Relaxed structures from a DFT study of W at the Σ3 (111)[1-10] symmetric tilt grain boundary in bcc Mo

They can include metastable forms and reference structures, such as a clean host or a free molecule. Learned potentials proposed many of the starting structures, and made any amorphous part.

A periodic cell (Mo119W), relaxed in r2SCAN with the first 20 atoms held:
120
Lattice="8.9117 0 0 4.4559 7.7178 0 0 0 27.8113" pbc="T T T"
Mo 3.343 1.931 0.007
Mo 7.799 1.931 0.007
Mo 5.571 5.79 0.007
Mo 10.027 5.79 0.007
Mo 1.059 0.777 1.217
Mo 5.514 0.777 1.217
Mo 3.287 4.636 1.217
Mo 7.742 4.636 1.217
Mo 5.517 3.34 1.918
Mo 9.973 3.34 1.918
Mo 7.745 7.199 1.918
Mo 12.201 7.199 1.918
Mo 5.622 3.091 25.906
Mo 10.078 3.091 25.906
Mo 7.85 6.95 25.906
Mo 12.306 6.95 25.906
Mo 1.17 0.511 26.603
Mo 5.626 0.511 26.603
Mo 3.398 4.37 26.603
Mo 7.854 4.37 26.603
Mo 3.285 2.064 2.859
Mo 7.741 2.064 2.859
Mo 5.513 5.923 2.859
Mo 9.969 5.923 2.859
Mo 1.062 0.771 3.789
Mo 5.517 0.771 3.79
Mo 3.289 4.63 3.79
Mo 7.745 4.629 3.79
Mo 5.514 3.35 4.681
Mo 9.97 3.35 4.682
Mo 7.742 7.209 4.682
Mo 12.198 7.209 4.682
Mo 3.285 2.06 5.583
Mo 7.742 2.06 5.583
Mo 5.514 5.92 5.583
Mo 9.97 5.92 5.582
Mo 1.059 0.775 6.504
Mo 5.515 0.775 6.505
Mo 3.286 4.635 6.505
Mo 7.743 4.635 6.505
Mo 5.515 3.349 7.409
Mo 9.971 3.349 7.409
Mo 7.744 7.207 7.409
Mo 12.198 7.207 7.409
Mo 3.287 2.065 8.33
Mo 7.742 2.065 8.329
Mo 5.515 5.923 8.33
Mo 9.971 5.924 8.332
Mo 1.058 0.777 9.232
Mo 5.514 0.777 9.233
Mo 3.287 4.635 9.233
Mo 7.742 4.635 9.233
Mo 5.517 3.341 10.123
Mo 9.973 3.34 10.126
Mo 7.745 7.2 10.126
Mo 12.201 7.2 10.126
Mo 3.287 2.062 11.055
Mo 7.743 2.062 11.054
Mo 5.515 5.923 11.056
Mo 9.971 5.921 11.052
W 1.063 0.767 11.993
Mo 5.52 0.766 11.995
Mo 3.293 4.622 11.995
Mo 7.747 4.622 11.994
Mo 5.517 3.344 12.695
Mo 9.972 3.351 12.704
Mo 7.752 7.197 12.704
Mo 12.192 7.197 12.704
Mo 3.336 1.924 13.912
Mo 7.806 1.923 13.911
Mo 5.57 5.792 13.912
Mo 10.026 5.789 13.909
Mo 5.626 3.083 15.12
Mo 10.082 3.079 15.129
Mo 7.851 6.944 15.132
Mo 12.313 6.944 15.131
Mo 1.168 0.518 15.837
Mo 5.624 0.518 15.824
Mo 3.396 4.377 15.825
Mo 7.852 4.377 15.824
Mo 3.402 1.796 16.768
Mo 7.855 1.796 16.767
Mo 5.628 5.652 16.767
Mo 10.084 5.654 16.766
Mo 5.625 3.087 17.695
Mo 10.081 3.089 17.7
Mo 7.854 6.946 17.7
Mo 12.308 6.946 17.7
Mo 1.173 0.508 18.589
Mo 5.629 0.508 18.59
Mo 3.401 4.367 18.59
Mo 7.857 4.367 18.59
Mo 3.401 1.797 19.491
Mo 7.856 1.797 19.491
Mo 5.628 5.655 19.491
Mo 10.084 5.656 19.491
Mo 5.628 3.082 20.413
Mo 10.083 3.082 20.413
Mo 7.855 6.941 20.413
Mo 12.312 6.941 20.413
Mo 1.172 0.509 21.318
Mo 5.628 0.508 21.318
Mo 3.4 4.367 21.318
Mo 7.856 4.367 21.318
Mo 3.4 1.792 22.239
Mo 7.856 1.792 22.239
Mo 5.628 5.65 22.239
Mo 10.084 5.651 22.239
Mo 5.628 3.079 23.141
Mo 10.084 3.079 23.142
Mo 7.856 6.938 23.142
Mo 12.312 6.938 23.142
Mo 1.169 0.515 24.032
Mo 5.625 0.515 24.033
Mo 3.397 4.374 24.032
Mo 7.853 4.374 24.033
Mo 3.4 1.793 24.963
Mo 7.855 1.793 24.963
Mo 5.628 5.651 24.963
Mo 10.083 5.651 24.964

A periodic cell (Mo119W), relaxed in r2SCAN with the first 20 atoms held:
120
Lattice="8.9117 0 0 4.4559 7.7178 0 0 0 27.8113" pbc="T T T"
Mo 3.343 1.931 0.007
Mo 7.799 1.931 0.007
Mo 5.571 5.79 0.007
Mo 10.027 5.79 0.007
Mo 1.059 0.777 1.217
Mo 5.514 0.777 1.217
Mo 3.287 4.636 1.217
Mo 7.742 4.636 1.217
Mo 5.517 3.34 1.918
Mo 9.973 3.34 1.918
Mo 7.745 7.199 1.918
Mo 12.201 7.199 1.918
Mo 5.622 3.091 25.906
Mo 10.078 3.091 25.906
Mo 7.85 6.95 25.906
Mo 12.306 6.95 25.906
Mo 1.17 0.511 26.603
Mo 5.626 0.511 26.603
Mo 3.398 4.37 26.603
Mo 7.854 4.37 26.603
Mo 3.285 2.064 2.859
Mo 7.741 2.064 2.859
Mo 5.513 5.923 2.859
Mo 9.969 5.923 2.859
Mo 1.062 0.771 3.79
Mo 5.518 0.771 3.79
Mo 3.29 4.629 3.79
Mo 7.746 4.629 3.79
Mo 5.515 3.35 4.681
Mo 9.971 3.35 4.681
Mo 7.743 7.209 4.681
Mo 12.199 7.209 4.681
Mo 3.287 2.061 5.582
Mo 7.742 2.061 5.582
Mo 5.515 5.92 5.582
Mo 9.97 5.92 5.582
Mo 1.06 0.775 6.504
Mo 5.515 0.775 6.504
Mo 3.288 4.634 6.504
Mo 7.743 4.634 6.504
Mo 5.516 3.348 7.409
Mo 9.972 3.348 7.408
Mo 7.744 7.208 7.409
Mo 12.2 7.208 7.409
Mo 3.288 2.065 8.33
Mo 7.743 2.065 8.33
Mo 5.516 5.923 8.33
Mo 9.972 5.923 8.33
Mo 1.06 0.776 9.234
Mo 5.515 0.776 9.232
Mo 3.287 4.635 9.232
Mo 7.743 4.635 9.232
Mo 5.518 3.341 10.127
Mo 9.974 3.342 10.122
Mo 7.747 7.199 10.122
Mo 12.201 7.199 10.122
Mo 3.29 2.063 11.055
Mo 7.743 2.063 11.055
Mo 5.517 5.919 11.055
Mo 9.973 5.922 11.056
Mo 1.066 0.764 11.986
Mo 5.522 0.765 11.998
Mo 3.293 4.623 11.999
Mo 7.75 4.623 11.998
Mo 5.518 3.342 12.7
Mo 9.973 3.339 12.688
Mo 7.743 7.203 12.691
Mo 12.205 7.203 12.69
Mo 3.337 1.923 13.916
Mo 7.804 1.924 13.914
Mo 5.571 5.795 13.915
Mo 10.028 5.784 13.916
Mo 5.625 3.082 15.125
Mo 10.081 3.092 15.117
Mo 7.86 6.938 15.116
Mo 12.302 6.938 15.117
W 1.168 0.516 15.83
Mo 5.623 0.519 15.828
Mo 3.396 4.377 15.828
Mo 7.849 4.377 15.828
Mo 3.398 1.795 16.768
Mo 7.856 1.795 16.767
Mo 5.627 5.655 16.769
Mo 10.083 5.654 16.77
Mo 5.624 3.088 17.699
Mo 10.08 3.087 17.696
Mo 7.852 6.947 17.697
Mo 12.308 6.947 17.696
Mo 1.172 0.508 18.591
Mo 5.628 0.509 18.59
Mo 3.4 4.367 18.59
Mo 7.855 4.367 18.59
Mo 3.4 1.797 19.492
Mo 7.855 1.798 19.491
Mo 5.627 5.655 19.492
Mo 10.083 5.656 19.49
Mo 5.627 3.082 20.413
Mo 10.083 3.083 20.413
Mo 7.855 6.941 20.413
Mo 12.31 6.941 20.413
Mo 1.171 0.509 21.317
Mo 5.627 0.508 21.317
Mo 3.399 4.368 21.317
Mo 7.855 4.368 21.317
Mo 3.399 1.792 22.239
Mo 7.856 1.791 22.239
Mo 5.627 5.651 22.239
Mo 10.083 5.651 22.239
Mo 5.627 3.08 23.142
Mo 10.084 3.079 23.141
Mo 7.856 6.938 23.141
Mo 12.311 6.938 23.141
Mo 1.169 0.515 24.033
Mo 5.625 0.515 24.032
Mo 3.397 4.374 24.032
Mo 7.853 4.374 24.032
Mo 3.399 1.793 24.963
Mo 7.855 1.793 24.963
Mo 5.627 5.652 24.963
Mo 10.083 5.652 24.963

A slab (Mo119W), relaxed in r2SCAN with the first 20 atoms held:
120
Lattice="8.9117 0 0 4.4559 7.7178 0 0 0 39.11" pbc="T T F"
Mo 5.629 3.098 18.113
Mo 10.085 3.098 18.113
Mo 7.857 6.957 18.113
Mo 12.313 6.957 18.113
Mo 1.177 0.522 18.783
Mo 5.633 0.522 18.783
Mo 3.405 4.381 18.783
Mo 7.861 4.381 18.783
Mo 3.335 1.945 20.019
Mo 7.791 1.945 20.019
Mo 5.563 5.804 20.019
Mo 10.019 5.804 20.019
Mo 1.04 0.786 21.205
Mo 5.496 0.786 21.205
Mo 3.268 4.644 21.205
Mo 7.724 4.644 21.205
Mo 5.498 3.351 21.928
Mo 9.954 3.351 21.928
Mo 7.726 7.21 21.928
Mo 12.182 7.21 21.928
Mo 3.405 1.798 6.502
Mo 7.86 1.798 6.502
Mo 5.632 5.657 6.502
Mo 10.088 5.657 6.502
Mo 5.633 3.089 7.223
Mo 10.089 3.089 7.223
Mo 7.861 6.948 7.223
Mo 12.316 6.948 7.223
Mo 1.177 0.515 7.932
Mo 5.633 0.515 7.932
Mo 3.405 4.374 7.932
Mo 7.861 4.374 7.932
Mo 3.405 1.803 8.953
Mo 7.861 1.803 8.953
Mo 5.633 5.662 8.953
Mo 10.089 5.662 8.953
Mo 5.633 3.088 9.841
Mo 10.089 3.088 9.841
Mo 7.861 6.947 9.841
Mo 12.317 6.947 9.841
Mo 1.177 0.518 10.788
Mo 5.633 0.518 10.788
Mo 3.405 4.376 10.788
Mo 7.861 4.376 10.788
Mo 3.405 1.805 11.691
Mo 7.861 1.805 11.691
Mo 5.633 5.664 11.691
Mo 10.089 5.664 11.691
Mo 5.634 3.088 12.614
Mo 10.089 3.088 12.614
Mo 7.862 6.947 12.614
Mo 12.317 6.947 12.614
Mo 1.178 0.516 13.51
Mo 5.634 0.516 13.51
Mo 3.406 4.375 13.51
Mo 7.862 4.375 13.51
Mo 3.406 1.8 14.42
Mo 7.862 1.8 14.42
Mo 5.634 5.659 14.42
Mo 10.09 5.659 14.42
Mo 5.635 3.089 15.32
Mo 10.091 3.089 15.32
Mo 7.863 6.948 15.32
Mo 12.319 6.948 15.32
Mo 1.176 0.524 16.22
Mo 5.631 0.524 16.22
Mo 3.404 4.383 16.22
Mo 7.859 4.383 16.22
Mo 3.407 1.802 17.153
Mo 7.863 1.802 17.153
Mo 5.635 5.66 17.153
Mo 10.091 5.66 17.153
Mo 3.266 2.073 22.865
Mo 7.722 2.073 22.865
Mo 5.494 5.933 22.865
Mo 9.95 5.932 22.865
Mo 1.042 0.782 23.8
Mo 5.498 0.782 23.799
Mo 3.27 4.641 23.799
Mo 7.726 4.641 23.799
Mo 5.494 3.359 24.681
Mo 9.95 3.359 24.684
Mo 7.721 7.218 24.684
Mo 12.178 7.218 24.684
Mo 3.266 2.07 25.587
Mo 7.722 2.07 25.587
Mo 5.494 5.929 25.587
Mo 9.95 5.929 25.587
Mo 1.039 0.782 26.495
Mo 5.495 0.782 26.493
Mo 3.266 4.642 26.493
Mo 7.723 4.642 26.493
Mo 5.495 3.357 27.411
Mo 9.951 3.356 27.411
Mo 7.722 7.216 27.411
Mo 12.18 7.216 27.411
Mo 3.266 2.071 28.326
Mo 7.723 2.071 28.326
Mo 5.495 5.93 28.326
Mo 9.95 5.93 28.325
Mo 1.039 0.782 29.262
Mo 5.495 0.779 29.258
Mo 3.265 4.642 29.258
Mo 7.724 4.642 29.258
W 5.495 3.354 30.146
Mo 9.951 3.356 30.155
Mo 7.724 7.213 30.155
Mo 12.178 7.213 30.155
Mo 3.269 2.067 31.157
Mo 7.721 2.067 31.157
Mo 5.495 5.922 31.157
Mo 9.951 5.924 31.165
Mo 1.039 0.781 31.883
Mo 5.495 0.786 31.883
Mo 3.271 4.638 31.883
Mo 7.718 4.638 31.883
Mo 5.495 3.348 32.628
Mo 9.951 3.352 32.608
Mo 7.726 7.206 32.608
Mo 12.176 7.206 32.608

A slab (Mo119W), relaxed in r2SCAN with the first 20 atoms held:
120
Lattice="8.9117 0 0 4.4559 7.7178 0 0 0 39.11" pbc="T T F"
Mo 5.629 3.098 18.113
Mo 10.085 3.098 18.113
Mo 7.857 6.957 18.113
Mo 12.313 6.957 18.113
Mo 1.177 0.522 18.783
Mo 5.633 0.522 18.783
Mo 3.405 4.381 18.783
Mo 7.861 4.381 18.783
Mo 3.335 1.945 20.019
Mo 7.791 1.945 20.019
Mo 5.563 5.804 20.019
Mo 10.019 5.804 20.019
Mo 1.04 0.786 21.205
Mo 5.496 0.786 21.205
Mo 3.268 4.644 21.205
Mo 7.724 4.644 21.205
Mo 5.498 3.351 21.928
Mo 9.954 3.351 21.928
Mo 7.726 7.21 21.928
Mo 12.182 7.21 21.928
Mo 3.403 1.791 6.501
Mo 7.859 1.791 6.501
Mo 5.631 5.65 6.501
Mo 10.087 5.65 6.501
Mo 5.631 3.082 7.222
Mo 10.087 3.082 7.222
Mo 7.859 6.941 7.222
Mo 12.315 6.941 7.222
Mo 1.176 0.508 7.931
Mo 5.631 0.508 7.931
Mo 3.404 4.367 7.931
Mo 7.859 4.367 7.931
Mo 3.404 1.797 8.952
Mo 7.86 1.797 8.952
Mo 5.632 5.656 8.952
Mo 10.088 5.656 8.952
Mo 5.632 3.083 9.841
Mo 10.088 3.083 9.841
Mo 7.86 6.942 9.841
Mo 12.316 6.942 9.841
Mo 1.176 0.512 10.788
Mo 5.632 0.512 10.788
Mo 3.404 4.371 10.788
Mo 7.86 4.371 10.788
Mo 3.404 1.8 11.69
Mo 7.86 1.8 11.69
Mo 5.632 5.659 11.69
Mo 10.088 5.659 11.69
Mo 5.633 3.084 12.614
Mo 10.089 3.084 12.614
Mo 7.861 6.943 12.614
Mo 12.317 6.943 12.614
Mo 1.177 0.512 13.51
Mo 5.633 0.512 13.51
Mo 3.405 4.371 13.51
Mo 7.861 4.371 13.51
Mo 3.406 1.797 14.419
Mo 7.862 1.798 14.419
Mo 5.634 5.656 14.419
Mo 10.09 5.656 14.419
Mo 5.634 3.087 15.32
Mo 10.09 3.087 15.32
Mo 7.862 6.946 15.32
Mo 12.318 6.946 15.32
Mo 1.175 0.522 16.219
Mo 5.631 0.522 16.219
Mo 3.403 4.381 16.22
Mo 7.859 4.381 16.22
Mo 3.407 1.801 17.153
Mo 7.863 1.801 17.153
Mo 5.635 5.66 17.153
Mo 10.091 5.66 17.153
Mo 3.266 2.073 22.865
Mo 7.722 2.073 22.866
Mo 5.494 5.932 22.865
Mo 9.95 5.932 22.865
Mo 1.042 0.781 23.8
Mo 5.497 0.781 23.8
Mo 3.27 4.639 23.8
Mo 7.726 4.64 23.799
Mo 5.493 3.357 24.684
Mo 9.95 3.357 24.684
Mo 7.722 7.217 24.684
Mo 12.178 7.216 24.684
Mo 3.266 2.069 25.589
Mo 7.722 2.068 25.587
Mo 5.493 5.928 25.587
Mo 9.95 5.928 25.587
Mo 1.038 0.78 26.493
Mo 5.495 0.78 26.493
Mo 3.267 4.64 26.493
Mo 7.723 4.64 26.495
Mo 5.497 3.356 27.41
Mo 9.949 3.356 27.41
Mo 7.723 7.212 27.41
Mo 12.179 7.213 27.412
Mo 3.267 2.068 28.325
Mo 7.722 2.068 28.325
Mo 5.494 5.927 28.325
Mo 9.951 5.927 28.325
Mo 1.039 0.779 29.259
Mo 5.494 0.779 29.26
Mo 3.267 4.637 29.259
Mo 7.723 4.638 29.264
Mo 5.495 3.352 30.151
Mo 9.95 3.352 30.151
Mo 7.723 7.21 30.151
Mo 12.179 7.211 30.15
W 3.267 2.063 31.155
Mo 7.723 2.065 31.16
Mo 5.497 5.919 31.16
Mo 9.948 5.919 31.16
Mo 1.033 0.774 31.883
Mo 5.501 0.774 31.883
Mo 3.267 4.644 31.884
Mo 7.723 4.637 31.887
Mo 5.477 3.334 32.606
Mo 9.968 3.334 32.606
Mo 7.723 7.224 32.606
Mo 12.179 7.204 32.61

A slab (Mo119W), relaxed in r2SCAN with the first 20 atoms held:
120
Lattice="8.9117 0 0 4.4559 7.7178 0 0 0 39.11" pbc="T T F"
Mo 5.629 3.098 18.113
Mo 10.085 3.098 18.113
Mo 7.857 6.957 18.113
Mo 12.313 6.957 18.113
Mo 1.177 0.522 18.783
Mo 5.633 0.522 18.783
Mo 3.405 4.381 18.783
Mo 7.861 4.381 18.783
Mo 3.335 1.945 20.019
Mo 7.791 1.945 20.019
Mo 5.563 5.804 20.019
Mo 10.019 5.804 20.019
Mo 1.04 0.786 21.205
Mo 5.496 0.786 21.205
Mo 3.268 4.644 21.205
Mo 7.724 4.644 21.205
Mo 5.498 3.351 21.928
Mo 9.954 3.351 21.928
Mo 7.726 7.21 21.928
Mo 12.182 7.21 21.928
Mo 3.403 1.793 6.502
Mo 7.859 1.793 6.502
Mo 5.631 5.652 6.502
Mo 10.087 5.652 6.502
Mo 5.631 3.084 7.222
Mo 10.087 3.084 7.222
Mo 7.859 6.943 7.222
Mo 12.315 6.943 7.222
Mo 1.175 0.51 7.932
Mo 5.631 0.51 7.932
Mo 3.403 4.369 7.932
Mo 7.859 4.369 7.932
Mo 3.404 1.799 8.953
Mo 7.86 1.799 8.953
Mo 5.632 5.657 8.953
Mo 10.088 5.657 8.953
Mo 5.632 3.085 9.841
Mo 10.088 3.085 9.841
Mo 7.86 6.944 9.841
Mo 12.316 6.944 9.841
Mo 1.176 0.514 10.788
Mo 5.632 0.514 10.788
Mo 3.404 4.373 10.788
Mo 7.86 4.373 10.788
Mo 3.404 1.802 11.691
Mo 7.86 1.802 11.691
Mo 5.632 5.661 11.691
Mo 10.088 5.661 11.691
Mo 5.633 3.086 12.614
Mo 10.089 3.086 12.614
Mo 7.861 6.944 12.614
Mo 12.317 6.944 12.614
Mo 1.177 0.513 13.51
Mo 5.633 0.513 13.51
Mo 3.405 4.372 13.51
Mo 7.861 4.372 13.51
Mo 3.406 1.798 14.42
Mo 7.862 1.798 14.42
Mo 5.634 5.657 14.42
Mo 10.09 5.657 14.42
Mo 5.634 3.087 15.32
Mo 10.09 3.087 15.32
Mo 7.862 6.946 15.32
Mo 12.318 6.946 15.32
Mo 1.175 0.523 16.22
Mo 5.631 0.523 16.22
Mo 3.403 4.382 16.22
Mo 7.859 4.382 16.22
Mo 3.407 1.801 17.153
Mo 7.863 1.801 17.153
Mo 5.635 5.66 17.153
Mo 10.09 5.66 17.153
Mo 3.266 2.073 22.865
Mo 7.722 2.073 22.866
Mo 5.494 5.932 22.865
Mo 9.95 5.932 22.865
Mo 1.042 0.781 23.799
Mo 5.498 0.781 23.799
Mo 3.269 4.64 23.8
Mo 7.726 4.64 23.799
Mo 5.494 3.358 24.684
Mo 9.949 3.358 24.684
Mo 7.722 7.217 24.684
Mo 12.177 7.217 24.684
Mo 3.266 2.069 25.587
Mo 7.722 2.069 25.587
Mo 5.494 5.928 25.587
Mo 9.95 5.929 25.587
Mo 1.039 0.782 26.493
Mo 5.495 0.782 26.493
Mo 3.267 4.641 26.493
Mo 7.723 4.641 26.493
Mo 5.495 3.356 27.412
Mo 9.951 3.356 27.411
Mo 7.723 7.214 27.411
Mo 12.178 7.214 27.411
Mo 3.268 2.071 28.323
Mo 7.721 2.071 28.323
Mo 5.495 5.927 28.323
Mo 9.95 5.929 28.325
Mo 1.039 0.781 29.254
Mo 5.495 0.78 29.259
Mo 3.267 4.639 29.259
Mo 7.723 4.639 29.259
Mo 5.495 3.353 30.155
Mo 9.951 3.354 30.154
Mo 7.723 7.212 30.154
Mo 12.178 7.212 30.154
Mo 3.267 2.065 31.152
Mo 7.723 2.065 31.152
Mo 5.495 5.923 31.151
Mo 9.951 5.923 31.153
W 1.039 0.779 31.877
Mo 5.495 0.78 31.882
Mo 3.267 4.639 31.882
Mo 7.723 4.639 31.882
Mo 5.495 3.347 32.61
Mo 9.951 3.347 32.612
Mo 7.722 7.206 32.613
Mo 12.18 7.206 32.613
